Relaxed structures from a DFT study of the etch step (*O)2SiF2 + HF(g) + NH3(g) → (*O)SiF3 + *OH + NH3(g) (HF breaking the Si-O back bond, with NH3 as the proton's relay; once the site has reacted with 1 HF) on α-cristobalite SiO2(101) with 4.9 F per nm²

They can include metastable forms, forms that only their symmetry keeps from distorting, and reference structures, such as a clean host or a free molecule. Many lattices were held, and may come from another functional. Learned potentials proposed many of the starting structures, and made any amorphous part.

A slab (10 F, 13 H, 1 N, 56 O and 32 Si atoms), relaxed in r2SCAN+rVV10 with the first 40 atoms held:
112
Lattice="12.8567 0 0 -2.0524 12.6918 0 0 0 25" pbc="T T F"
H 7.08 2.814 6
H 3.353 5.987 6
H -0.375 9.16 6
H 8.755 12.333 6
H 1.73 0.184 6.474
H 10.859 3.357 6.474
H 7.132 6.53 6.474
H 3.405 9.703 6.474
O 5.86 1.102 7.332
O 2.133 4.275 7.332
O 11.262 7.448 7.332
O 7.535 10.621 7.332
Si 6.589 2.542 7.355
Si 2.862 5.715 7.355
Si -0.866 8.888 7.355
Si 8.264 12.061 7.355
Si 2.254 0.295 7.843
O 9.267 0.518 7.774
Si 11.383 3.467 7.843
O 5.539 3.691 7.774
Si 7.656 6.64 7.843
O 1.812 6.864 7.774
Si 3.929 9.813 7.843
O 10.941 10.037 7.774
O 0 2.816 7.898
O 9.129 5.989 7.898
O 5.402 9.162 7.898
O 1.675 12.335 7.898
Si 5.232 0.017 8.345
O 2.383 1.84 8.29
Si 1.505 3.19 8.345
O 11.512 5.013 8.29
Si 10.634 6.363 8.345
O 7.785 8.186 8.29
Si 6.907 9.536 8.345
O 4.058 11.358 8.29
O 7.806 2.577 8.414
O 4.078 5.75 8.414
O 0.351 8.923 8.414
O 9.481 12.096 8.414
Si 1.652 8.065 8.848
Si 10.781 11.241 8.839
Si 9.1 1.714 8.854
O 10.407 2.67 8.867
Si 5.375 4.89 8.852
O 6.683 5.842 8.867
O 2.955 9.02 8.866
O -0.774 12.197 8.87
O 5.212 0.662 9.823
O 1.522 3.826 9.827
O 10.68 7.008 9.829
O 6.985 10.182 9.821
O 8.893 1.107 10.336
O 5.158 4.314 10.346
O 1.464 7.479 10.341
O 10.6 10.647 10.332
Si 1.021 3.546 11.33
O 9.436 5.279 11.326
Si 10.168 6.711 11.327
O 5.855 8.309 11.254
Si 6.397 9.833 11.284
Si 4.859 0.397 11.378
O 0.248 2.124 11.358
O 2.122 11.628 11.481
O 5.149 10.733 11.7
H 5.151 11.704 11.71
Si 9.487 1.26 11.835
O 7.3 3.797 11.783
Si 5.812 4.419 11.825
O -0.028 4.688 11.772
O 3.6 6.992 11.838
Si 2.113 7.618 11.819
O 9.116 7.861 11.768
O -0.118 10.215 11.85
Si -1.605 10.826 11.799
O 10.973 0.587 11.884
O 3.755 1.46 11.891
O 6.277 0.51 12.146
O 9.694 2.828 12.199
O -1.514 12.373 12.249
Si 12.472 0.996 12.302
O 2.283 3.582 12.322
Si 8.788 4.151 12.284
O 5.956 5.948 12.316
Si 5.116 7.312 12.277
O 2.223 9.152 12.29
O 7.638 9.969 12.342
O 11.402 6.787 12.366
Si 1.388 10.518 12.371
Si 8.945 9.114 12.746
Si -0.171 5.915 12.805
O 1.162 6.81 12.841
O 10.253 10.057 12.826
O 8.583 0.477 12.907
Si 3.543 2.726 12.866
O 4.872 3.632 12.866
Si 6.931 0.779 13.658
F 8.797 4.735 13.746
F 5.14 7.966 13.714
F 12.443 1.499 13.802
F 1.308 10.998 13.867
H 7.347 12.303 13.911
F 7.457 2.227 14.117
F 8.7 8.653 14.241
F 5.456 0.996 14.332
F 3.152 2.31 14.323
F -0.417 5.369 14.257
H 8.829 11.598 14.489
F 5.232 12.239 14.643
H 7.382 10.801 14.7
N 7.835 11.714 14.68
H 7.7 12.173 15.578

A slab (10 F, 13 H, 1 N, 56 O and 32 Si atoms), relaxed in r2SCAN+rVV10 with the first 40 atoms held:
112
Lattice="12.8567 0 0 -2.0524 12.6918 0 0 0 25" pbc="T T F"
H 7.08 2.814 6
H 3.353 5.987 6
H -0.375 9.16 6
H 8.755 12.333 6
H 1.73 0.184 6.474
H 10.859 3.357 6.474
H 7.132 6.53 6.474
H 3.405 9.703 6.474
O 5.86 1.102 7.332
O 2.133 4.275 7.332
O 11.262 7.448 7.332
O 7.535 10.621 7.332
Si 6.589 2.542 7.355
Si 2.862 5.715 7.355
Si -0.866 8.888 7.355
Si 8.264 12.061 7.355
Si 2.254 0.295 7.843
O 9.267 0.518 7.774
Si 11.383 3.467 7.843
O 5.539 3.691 7.774
Si 7.656 6.64 7.843
O 1.812 6.864 7.774
Si 3.929 9.813 7.843
O 10.941 10.037 7.774
O 0 2.816 7.898
O 9.129 5.989 7.898
O 5.402 9.162 7.898
O 1.675 12.335 7.898
Si 5.232 0.017 8.345
O 2.383 1.84 8.29
Si 1.505 3.19 8.345
O 11.512 5.013 8.29
Si 10.634 6.363 8.345
O 7.785 8.186 8.29
Si 6.907 9.536 8.345
O 4.058 11.358 8.29
O 7.806 2.577 8.414
O 4.078 5.75 8.414
O 0.351 8.923 8.414
O 9.481 12.096 8.414
Si 9.101 1.718 8.844
Si 5.377 4.891 8.848
Si 1.651 8.065 8.844
Si 10.779 11.239 8.843
O 10.409 2.673 8.868
O 6.683 5.843 8.869
O 2.952 9.021 8.867
O -0.774 12.197 8.868
O 1.503 3.867 9.805
O 10.661 6.984 9.84
O 6.977 10.153 9.829
O 5.259 0.632 9.855
O 8.877 1.122 10.32
O 5.175 4.297 10.338
O 1.455 7.461 10.329
O 10.6 10.638 10.329
Si 4.682 0.42 11.347
Si 1.03 3.63 11.32
Si 10.131 6.701 11.337
O 5.703 8.377 11.26
Si 6.36 9.861 11.298
O 0.427 2.141 11.438
O 9.445 5.24 11.362
O 1.904 11.672 11.394
O 11.111 0.667 11.668
O 3.595 1.576 11.697
O 5.227 10.924 11.688
Si 9.584 1.211 11.768
O 7.301 3.779 11.832
Si 5.825 4.42 11.817
O -0.072 4.723 11.752
Si 2.087 7.625 11.809
O 9.065 7.838 11.758
Si -1.644 10.785 11.816
O 3.552 6.956 11.877
O -0.18 10.112 11.905
H 5.601 11.76 12.039
O 9.678 2.761 12.247
O 2.234 9.18 12.211
O -1.472 12.334 12.249
Si 12.557 0.988 12.279
O 2.316 3.817 12.273
Si 8.803 4.104 12.311
O 5.937 5.962 12.277
Si 5.068 7.316 12.285
Si 1.329 10.5 12.33
O 11.353 6.802 12.39
O 7.586 9.913 12.366
O 5.86 0.547 12.459
Si 3.483 2.813 12.737
O 8.746 0.271 12.761
O 4.886 3.593 12.843
Si -0.208 5.943 12.805
O 1.106 6.865 12.839
Si 8.894 9.079 12.771
O 10.196 10.033 12.82
H 7.203 12.551 13.579
F 5.111 7.923 13.739
F 12.413 1.448 13.784
F 8.804 4.652 13.788
F 1.358 11.003 13.823
Si 6.262 0.58 14.01
F 3.078 2.29 14.159
F -0.417 5.364 14.249
F 8.693 8.556 14.245
F 7.127 1.843 14.355
F 4.937 11.964 14.489
H 8.896 11.745 14.739
N 7.903 11.938 14.827
F 4.973 0.667 14.897
H 7.438 11.058 15.031
H 7.787 12.537 15.639

A slab (10 F, 13 H, 1 N, 56 O and 32 Si atoms), relaxed in r2SCAN+rVV10 with the first 40 atoms held:
112
Lattice="12.8567 0 0 -2.0524 12.6918 0 0 0 25" pbc="T T F"
H 7.08 2.814 6
H 3.353 5.987 6
H -0.375 9.16 6
H 8.755 12.333 6
H 1.73 0.184 6.474
H 10.859 3.357 6.474
H 7.132 6.53 6.474
H 3.405 9.703 6.474
O 5.86 1.102 7.332
O 2.133 4.275 7.332
O 11.262 7.448 7.332
O 7.535 10.621 7.332
Si 6.589 2.542 7.355
Si 2.862 5.715 7.355
Si -0.866 8.888 7.355
Si 8.264 12.061 7.355
Si 2.254 0.295 7.843
O 9.267 0.518 7.774
Si 11.383 3.467 7.843
O 5.539 3.691 7.774
Si 7.656 6.64 7.843
O 1.812 6.864 7.774
Si 3.929 9.813 7.843
O 10.941 10.037 7.774
O 0 2.816 7.898
O 9.129 5.989 7.898
O 5.402 9.162 7.898
O 1.675 12.335 7.898
Si 5.232 0.017 8.345
O 2.383 1.84 8.29
Si 1.505 3.19 8.345
O 11.512 5.013 8.29
Si 10.634 6.363 8.345
O 7.785 8.186 8.29
Si 6.907 9.536 8.345
O 4.058 11.358 8.29
O 7.806 2.577 8.414
O 4.078 5.75 8.414
O 0.351 8.923 8.414
O 9.481 12.096 8.414
Si 9.103 1.718 8.845
Si 5.378 4.892 8.846
Si 1.651 8.067 8.844
Si 10.78 11.239 8.846
O 10.407 2.675 8.865
O 6.684 5.843 8.867
O 2.956 9.017 8.868
O -0.773 12.194 8.868
O 5.267 0.641 9.835
O 1.532 3.814 9.836
O 10.669 6.986 9.836
O 6.919 10.172 9.831
O 8.896 1.125 10.326
O 5.175 4.302 10.334
O 1.438 7.481 10.333
O 10.587 10.654 10.336
O 5.818 8.264 11.242
Si 4.719 0.407 11.332
O 0.152 2.116 11.281
Si 0.933 3.533 11.305
O 9.301 5.335 11.336
Si 10.097 6.744 11.323
Si 6.366 9.798 11.301
O 2.018 11.622 11.412
O 3.548 1.494 11.636
O -0.104 4.704 11.697
O 9.082 7.927 11.714
O 5.153 10.795 11.68
Si 9.471 1.302 11.82
Si 5.75 4.385 11.843
O 3.545 6.976 11.845
Si 2.063 7.617 11.818
Si -1.668 10.827 11.829
O 10.922 0.6 11.938
O 7.236 3.744 11.911
O -0.183 10.198 11.901
O 9.685 2.874 12.181
O -1.551 12.386 12.245
Si 12.435 1.004 12.295
Si 8.741 4.171 12.29
Si 5.066 7.289 12.277
O 2.183 9.158 12.282
O 5.88 0.665 12.399
O 2.12 3.542 12.4
O 5.879 5.908 12.357
O 11.312 6.758 12.388
O 7.567 9.934 12.38
Si 1.33 10.519 12.356
H 4.86 10.754 12.6
Si 3.425 2.66 12.747
O 8.456 0.63 12.85
O 4.744 3.578 12.799
Si -0.237 5.9 12.771
O 1.086 6.812 12.819
Si 8.891 9.119 12.789
O 10.195 10.062 12.839
Si 7.017 0.573 13.543
F 5.072 7.986 13.692
F 12.492 1.615 13.756
F 8.795 4.69 13.785
F 1.34 11.052 13.837
F 3.234 2.025 14.17
F -0.453 5.287 14.204
F 8.704 8.501 14.22
F 4.711 11.873 14.241
F 6.746 1.801 14.481
H 10.96 2.466 15.12
H 9.596 3.333 15.379
F 8.734 0.393 15.515
H 9.277 1.237 15.572
N 10.107 2.504 15.669
H 10.381 2.643 16.636

A slab (10 F, 13 H, 1 N, 56 O and 32 Si atoms), relaxed in r2SCAN+rVV10 with the first 40 atoms held:
112
Lattice="12.8567 0 0 -2.0524 12.6918 0 0 0 25" pbc="T T F"
H 7.08 2.814 6
H 3.353 5.987 6
H -0.375 9.16 6
H 8.755 12.333 6
H 1.73 0.184 6.474
H 10.859 3.357 6.474
H 7.132 6.53 6.474
H 3.405 9.703 6.474
O 5.86 1.102 7.332
O 2.133 4.275 7.332
O 11.262 7.448 7.332
O 7.535 10.621 7.332
Si 6.589 2.542 7.355
Si 2.862 5.715 7.355
Si -0.866 8.888 7.355
Si 8.264 12.061 7.355
Si 2.254 0.295 7.843
O 9.267 0.518 7.774
Si 11.383 3.467 7.843
O 5.539 3.691 7.774
Si 7.656 6.64 7.843
O 1.812 6.864 7.774
Si 3.929 9.813 7.843
O 10.941 10.037 7.774
O 0 2.816 7.898
O 9.129 5.989 7.898
O 5.402 9.162 7.898
O 1.675 12.335 7.898
Si 5.232 0.017 8.345
O 2.383 1.84 8.29
Si 1.505 3.19 8.345
O 11.512 5.013 8.29
Si 10.634 6.363 8.345
O 7.785 8.186 8.29
Si 6.907 9.536 8.345
O 4.058 11.358 8.29
O 7.806 2.577 8.414
O 4.078 5.75 8.414
O 0.351 8.923 8.414
O 9.481 12.096 8.414
Si 9.097 1.715 8.849
Si 5.379 4.891 8.849
Si 1.652 8.068 8.845
Si 10.78 11.241 8.836
O 10.406 2.67 8.865
O 6.683 5.846 8.866
O 2.958 9.016 8.867
O -0.775 12.197 8.87
O 5.261 0.654 9.822
O 1.512 3.79 9.846
O 10.653 6.999 9.835
O 6.981 10.17 9.823
O 8.872 1.116 10.327
O 5.177 4.316 10.341
O 1.451 7.498 10.342
O 10.587 10.645 10.326
Si 0.911 3.569 11.325
Si 10.098 6.762 11.328
O 5.827 8.35 11.307
Si 6.369 9.879 11.282
Si 4.812 0.489 11.367
O 0.044 2.199 11.357
O 9.308 5.359 11.361
O 5.186 10.921 11.529
O 2.085 11.707 11.515
O 3.609 1.562 11.646
O -0.08 4.791 11.681
O 9.074 7.952 11.732
Si 9.393 1.312 11.837
Si 2.074 7.673 11.826
Si -1.642 10.872 11.795
O 7.227 3.789 11.929
Si 5.746 4.431 11.853
O 3.558 7.037 11.873
O -0.151 10.28 11.878
O 10.852 0.58 11.976
O 9.656 2.883 12.157
O -1.582 12.437 12.189
O 6.02 0.793 12.34
Si 12.366 1.026 12.305
Si 8.734 4.192 12.316
O 5.906 5.968 12.324
Si 5.079 7.338 12.309
O 2.197 9.216 12.271
O 2.091 3.542 12.419
O 11.319 6.825 12.387
O 7.59 10.042 12.369
Si 1.359 10.585 12.386
H 4.761 11.003 12.399
Si 8.904 9.178 12.748
Si 3.437 2.709 12.763
O 4.7 3.7 12.824
Si -0.225 5.968 12.772
O 1.09 6.889 12.838
O 10.21 10.123 12.828
O 8.438 0.65 12.924
Si 6.983 0.56 13.722
F 5.101 7.984 13.75
F 12.386 1.486 13.825
F 8.811 4.707 13.802
H 8.104 11.768 13.758
F 1.278 11.031 13.894
F 4.34 11.732 13.909
F 3.24 2.069 14.184
F -0.441 5.347 14.199
F 8.681 8.683 14.233
F 6.412 1.869 14.438
N 8.123 11.919 14.771
H 7.169 12.348 15.026
H 8.88 12.565 14.994
F 7.878 0.243 15.185
H 8.269 11.028 15.242

A slab (10 F, 13 H, 1 N, 56 O and 32 Si atoms), relaxed in r2SCAN+rVV10 with the first 40 atoms held:
112
Lattice="12.8567 0 0 -2.0524 12.6918 0 0 0 25" pbc="T T F"
H 7.08 2.814 6
H 3.353 5.987 6
H -0.375 9.16 6
H 8.755 12.333 6
H 1.73 0.184 6.474
H 10.859 3.357 6.474
H 7.132 6.53 6.474
H 3.405 9.703 6.474
O 5.86 1.102 7.332
O 2.133 4.275 7.332
O 11.262 7.448 7.332
O 7.535 10.621 7.332
Si 6.589 2.542 7.355
Si 2.862 5.715 7.355
Si -0.866 8.888 7.355
Si 8.264 12.061 7.355
Si 2.254 0.295 7.843
O 9.267 0.518 7.774
Si 11.383 3.467 7.843
O 5.539 3.691 7.774
Si 7.656 6.64 7.843
O 1.812 6.864 7.774
Si 3.929 9.813 7.843
O 10.941 10.037 7.774
O 0 2.816 7.898
O 9.129 5.989 7.898
O 5.402 9.162 7.898
O 1.675 12.335 7.898
Si 5.232 0.017 8.345
O 2.383 1.84 8.29
Si 1.505 3.19 8.345
O 11.512 5.013 8.29
Si 10.634 6.363 8.345
O 7.785 8.186 8.29
Si 6.907 9.536 8.345
O 4.058 11.358 8.29
O 7.806 2.577 8.414
O 4.078 5.75 8.414
O 0.351 8.923 8.414
O 9.481 12.096 8.414
Si 5.379 4.892 8.847
Si 1.65 8.067 8.843
Si 10.78 11.239 8.845
Si 9.102 1.716 8.851
O 10.407 2.672 8.866
O 6.683 5.844 8.866
O 2.955 9.019 8.868
O -0.771 12.193 8.868
O 5.257 0.656 9.826
O 1.533 3.814 9.836
O 10.667 6.991 9.834
O 6.926 10.176 9.828
O 8.895 1.125 10.339
O 5.178 4.303 10.336
O 1.437 7.486 10.332
O 10.594 10.649 10.335
O 5.817 8.269 11.239
Si 4.688 0.42 11.31
O 0.147 2.133 11.288
Si 0.927 3.548 11.306
O 9.295 5.345 11.33
Si 10.094 6.751 11.323
Si 6.366 9.801 11.293
O 1.999 11.632 11.397
O 3.525 1.504 11.63
O -0.098 4.729 11.691
O 9.081 7.941 11.712
O 5.148 10.802 11.654
Si 9.481 1.318 11.832
Si 5.757 4.39 11.844
O 3.543 6.985 11.844
Si 2.061 7.624 11.817
Si -1.675 10.838 11.83
O 7.239 3.75 11.918
O -0.191 10.202 11.929
O 10.928 0.613 11.953
O 9.682 2.89 12.172
O -1.546 12.398 12.228
Si 12.443 1.021 12.312
Si 8.745 4.189 12.306
Si 5.064 7.296 12.276
O 2.189 9.17 12.272
Si 1.328 10.523 12.346
O 5.859 0.68 12.372
O 2.117 3.56 12.403
O 5.872 5.913 12.36
O 11.309 6.772 12.389
O 7.558 9.944 12.379
H 4.83 10.73 12.565
Si 3.419 2.677 12.738
O 4.747 3.575 12.796
Si -0.24 5.915 12.777
O 1.081 6.835 12.822
Si 8.885 9.129 12.789
O 10.183 10.082 12.841
O 8.476 0.642 12.888
Si 6.998 0.557 13.489
F 5.065 8.001 13.688
F 12.529 1.608 13.77
F 8.789 4.724 13.783
F 1.374 11.069 13.83
F 3.243 2.026 14.163
F -0.436 5.305 14.208
F 8.693 8.52 14.222
F 4.749 11.84 14.172
F 6.767 1.712 14.517
H 2.229 12.133 15.73
H 4.274 1.022 16.127
N 4.604 0.109 16.423
H 6.195 0.073 16.67
F 7.16 0.046 16.822
H 2.076 12.579 17.292

A slab (10 F, 13 H, 1 N, 56 O and 32 Si atoms), relaxed in r2SCAN+rVV10 with the first 40 atoms held:
112
Lattice="12.8567 0 0 -2.0524 12.6918 0 0 0 25" pbc="T T F"
H 7.08 2.814 6
H 3.353 5.987 6
H -0.375 9.16 6
H 8.755 12.333 6
H 1.73 0.184 6.474
H 10.859 3.357 6.474
H 7.132 6.53 6.474
H 3.405 9.703 6.474
O 5.86 1.102 7.332
O 2.133 4.275 7.332
O 11.262 7.448 7.332
O 7.535 10.621 7.332
Si 6.589 2.542 7.355
Si 2.862 5.715 7.355
Si -0.866 8.888 7.355
Si 8.264 12.061 7.355
Si 2.254 0.295 7.843
O 9.267 0.518 7.774
Si 11.383 3.467 7.843
O 5.539 3.691 7.774
Si 7.656 6.64 7.843
O 1.812 6.864 7.774
Si 3.929 9.813 7.843
O 10.941 10.037 7.774
O 0 2.816 7.898
O 9.129 5.989 7.898
O 5.402 9.162 7.898
O 1.675 12.335 7.898
Si 5.232 0.017 8.345
O 2.383 1.84 8.29
Si 1.505 3.19 8.345
O 11.512 5.013 8.29
Si 10.634 6.363 8.345
O 7.785 8.186 8.29
Si 6.907 9.536 8.345
O 4.058 11.358 8.29
O 7.806 2.577 8.414
O 4.078 5.75 8.414
O 0.351 8.923 8.414
O 9.481 12.096 8.414
Si 9.099 1.716 8.844
Si 1.651 8.066 8.847
Si 10.781 11.24 8.842
O 10.408 2.67 8.87
Si 5.376 4.89 8.852
O 6.684 5.842 8.868
O 2.955 9.02 8.868
O -0.775 12.199 8.87
O 5.216 0.66 9.825
O 1.523 3.826 9.827
O 10.682 7.006 9.829
O 6.99 10.169 9.824
O 8.869 1.108 10.322
O 5.171 4.305 10.345
O 1.456 7.479 10.34
O 10.604 10.653 10.336
Si 1.02 3.553 11.329
O 9.401 5.31 11.329
Si 10.148 6.739 11.326
O 5.833 8.344 11.302
Si 6.414 9.857 11.304
Si 4.868 0.411 11.384
O 0.256 2.126 11.369
O 2.147 11.639 11.513
O 5.172 10.789 11.675
H 5.233 11.755 11.71
Si 9.477 1.278 11.805
O 7.294 3.789 11.831
Si 5.809 4.426 11.831
O -0.039 4.688 11.764
O 3.59 6.981 11.831
Si 2.106 7.617 11.817
O 9.108 7.894 11.752
O -0.103 10.237 11.841
Si -1.604 10.816 11.808
O 10.963 0.607 11.851
O 3.751 1.473 11.883
O 6.279 0.569 12.156
O 9.709 2.847 12.172
Si 12.461 0.986 12.279
O 2.276 3.596 12.327
Si 8.792 4.165 12.281
O 5.954 5.959 12.302
Si 5.099 7.318 12.293
O 2.222 9.148 12.292
O 7.657 9.997 12.345
O -1.526 12.37 12.257
O 11.382 6.782 12.371
Si 1.398 10.522 12.381
Si -0.185 5.917 12.796
O 1.148 6.81 12.838
Si 8.943 9.131 12.772
O 10.286 10.025 12.832
O 8.578 0.554 12.916
Si 3.538 2.735 12.861
O 4.864 3.644 12.873
Si 6.924 0.781 13.676
F 5.084 7.918 13.749
F 12.395 1.504 13.793
F 8.842 4.703 13.764
F 1.31 10.986 13.882
H 9.42 0.57 14.241
F -0.426 5.348 14.244
F 8.715 8.587 14.232
F 5.445 0.986 14.343
F 7.475 2.191 14.266
F 3.144 2.313 14.318
F 5.266 12.253 14.65
H 10.88 1.045 15.032
N 9.903 0.787 15.187
H 9.392 1.573 15.59
H 7.774 12.67 15.8

A slab (10 F, 10 H, 56 O and 32 Si atoms), relaxed in r2SCAN+rVV10 with the first 40 atoms held:
108
Lattice="12.8567 0 0 -2.0524 12.6918 0 0 0 25" pbc="T T F"
H 7.08 2.814 6
H 3.353 5.987 6
H -0.375 9.16 6
H 8.755 12.333 6
H 1.73 0.184 6.474
H 10.859 3.357 6.474
H 7.132 6.53 6.474
H 3.405 9.703 6.474
O 5.86 1.102 7.332
O 2.133 4.275 7.332
O 11.262 7.448 7.332
O 7.535 10.621 7.332
Si 6.589 2.542 7.355
Si 2.862 5.715 7.355
Si -0.866 8.888 7.355
Si 8.264 12.061 7.355
Si 2.254 0.295 7.843
O 9.267 0.518 7.774
Si 11.383 3.467 7.843
O 5.539 3.691 7.774
Si 7.656 6.64 7.843
O 1.812 6.864 7.774
Si 3.929 9.813 7.843
O 10.941 10.037 7.774
O 0 2.816 7.898
O 9.129 5.989 7.898
O 5.402 9.162 7.898
O 1.675 12.335 7.898
Si 5.232 0.017 8.345
O 2.383 1.84 8.29
Si 1.505 3.19 8.345
O 11.512 5.013 8.29
Si 10.634 6.363 8.345
O 7.785 8.186 8.29
Si 6.907 9.536 8.345
O 4.058 11.358 8.29
O 7.806 2.577 8.414
O 4.078 5.75 8.414
O 0.351 8.923 8.414
O 9.481 12.096 8.414
Si 9.1 1.716 8.844
Si 5.378 4.893 8.845
Si 1.651 8.065 8.843
Si 10.78 11.238 8.847
O 10.407 2.67 8.87
O 6.684 5.843 8.867
O 2.954 9.019 8.866
O -0.776 12.197 8.866
O 5.265 0.642 9.839
O 1.543 3.849 9.821
O 10.655 7 9.832
O 6.949 10.168 9.828
O 8.878 1.115 10.331
O 5.174 4.293 10.329
O 1.447 7.461 10.325
O 10.597 10.643 10.335
O 1.776 11.639 11.232
Si 4.602 0.369 11.282
O 0.305 2.147 11.338
Si 1.002 3.601 11.318
O 9.35 5.329 11.349
Si 10.098 6.764 11.329
O 5.732 8.334 11.25
Si 6.317 9.848 11.285
O 3.536 1.545 11.619
O 5.073 10.794 11.642
O -0.064 4.742 11.719
O 9.065 7.938 11.726
O 11.052 0.644 11.756
Si 9.577 1.292 11.77
Si 5.792 4.404 11.819
Si 2.065 7.637 11.81
Si -1.687 10.809 11.839
H 5.126 11.742 11.821
O 7.275 3.77 11.866
O 3.534 6.976 11.883
O -0.243 10.1 11.984
O 9.694 2.848 12.187
O 2.192 9.197 12.2
O -1.48 12.368 12.221
Si 12.532 1.007 12.274
Si 8.773 4.167 12.299
O 5.9 5.939 12.299
Si 5.057 7.309 12.289
Si 1.285 10.516 12.278
O 5.802 0.41 12.377
O 2.22 3.671 12.378
O 11.322 6.799 12.382
O 7.516 9.967 12.371
Si 3.471 2.718 12.731
O 8.692 0.466 12.846
O 4.829 3.572 12.807
Si -0.231 5.946 12.787
O 1.078 6.878 12.834
Si 8.837 9.143 12.784
O 10.121 10.113 12.84
H 5.636 0.079 13.268
F 5.105 7.937 13.732
F 1.434 11.141 13.722
F 12.467 1.537 13.756
F 8.8 4.673 13.788
F 3.252 2.065 14.144
F -0.445 5.346 14.22
F 8.632 8.541 14.218
Si 8.613 0.09 14.398
F 5.178 12.083 14.658
F 7.714 11.811 14.812
F 8.693 1.378 15.281

A slab (10 F, 10 H, 56 O and 32 Si atoms), relaxed in r2SCAN+rVV10 with the first 40 atoms held:
108
Lattice="12.8567 0 0 -2.0524 12.6918 0 0 0 25" pbc="T T F"
H 7.08 2.814 6
H 3.353 5.987 6
H -0.375 9.16 6
H 8.755 12.333 6
H 1.73 0.184 6.474
H 10.859 3.357 6.474
H 7.132 6.53 6.474
H 3.405 9.703 6.474
O 5.86 1.102 7.332
O 2.133 4.275 7.332
O 11.262 7.448 7.332
O 7.535 10.621 7.332
Si 6.589 2.542 7.355
Si 2.862 5.715 7.355
Si -0.866 8.888 7.355
Si 8.264 12.061 7.355
Si 2.254 0.295 7.843
O 9.267 0.518 7.774
Si 11.383 3.467 7.843
O 5.539 3.691 7.774
Si 7.656 6.64 7.843
O 1.812 6.864 7.774
Si 3.929 9.813 7.843
O 10.941 10.037 7.774
O 0 2.816 7.898
O 9.129 5.989 7.898
O 5.402 9.162 7.898
O 1.675 12.335 7.898
Si 5.232 0.017 8.345
O 2.383 1.84 8.29
Si 1.505 3.19 8.345
O 11.512 5.013 8.29
Si 10.634 6.363 8.345
O 7.785 8.186 8.29
Si 6.907 9.536 8.345
O 4.058 11.358 8.29
O 7.806 2.577 8.414
O 4.078 5.75 8.414
O 0.351 8.923 8.414
O 9.481 12.096 8.414
Si 9.103 1.721 8.839
Si 5.377 4.892 8.847
Si 1.651 8.064 8.844
Si 10.78 11.238 8.845
O 10.41 2.674 8.87
O 6.684 5.842 8.868
O 2.953 9.02 8.867
O -0.775 12.197 8.867
O 1.507 3.872 9.804
O 10.655 6.983 9.839
O 6.975 10.15 9.831
O 5.263 0.622 9.861
O 8.894 1.128 10.323
O 5.17 4.292 10.333
O 1.45 7.455 10.324
O 10.594 10.641 10.331
Si 4.637 0.397 11.333
Si 1.012 3.631 11.313
Si 10.113 6.724 11.337
O 5.722 8.348 11.258
Si 6.347 9.844 11.293
O 1.844 11.656 11.34
O 0.397 2.143 11.398
O 9.415 5.266 11.373
O 5.159 10.867 11.64
O 11.106 0.66 11.734
O 3.563 1.57 11.664
O -0.088 4.729 11.739
O 9.054 7.876 11.733
Si 9.604 1.245 11.762
O 7.29 3.768 11.831
Si 5.811 4.407 11.816
Si 2.079 7.622 11.806
Si -1.661 10.785 11.824
O 3.546 6.957 11.87
O -0.208 10.089 11.925
H 5.45 11.743 11.94
O 2.22 9.18 12.199
O -1.46 12.339 12.233
Si 12.579 0.995 12.29
O 9.671 2.783 12.252
O 2.285 3.796 12.288
Si 8.782 4.124 12.318
O 5.921 5.944 12.288
Si 5.063 7.304 12.288
Si 1.305 10.492 12.312
O 11.338 6.812 12.386
O 7.556 9.94 12.377
O 5.781 0.481 12.486
O 8.698 0.298 12.723
Si 3.463 2.792 12.724
O 4.867 3.57 12.825
Si -0.225 5.946 12.798
O 1.095 6.861 12.832
Si 8.868 9.096 12.777
O 10.163 10.057 12.822
H 7.058 12.535 13.464
F 5.1 7.92 13.736
F 12.483 1.492 13.781
F 8.775 4.656 13.798
F 1.37 11.028 13.792
Si 6.185 0.532 14.039
F 3.094 2.237 14.143
F -0.441 5.361 14.238
F 8.673 8.518 14.224
F 7.009 1.83 14.345
F 4.963 11.96 14.461
F 4.92 0.545 14.956
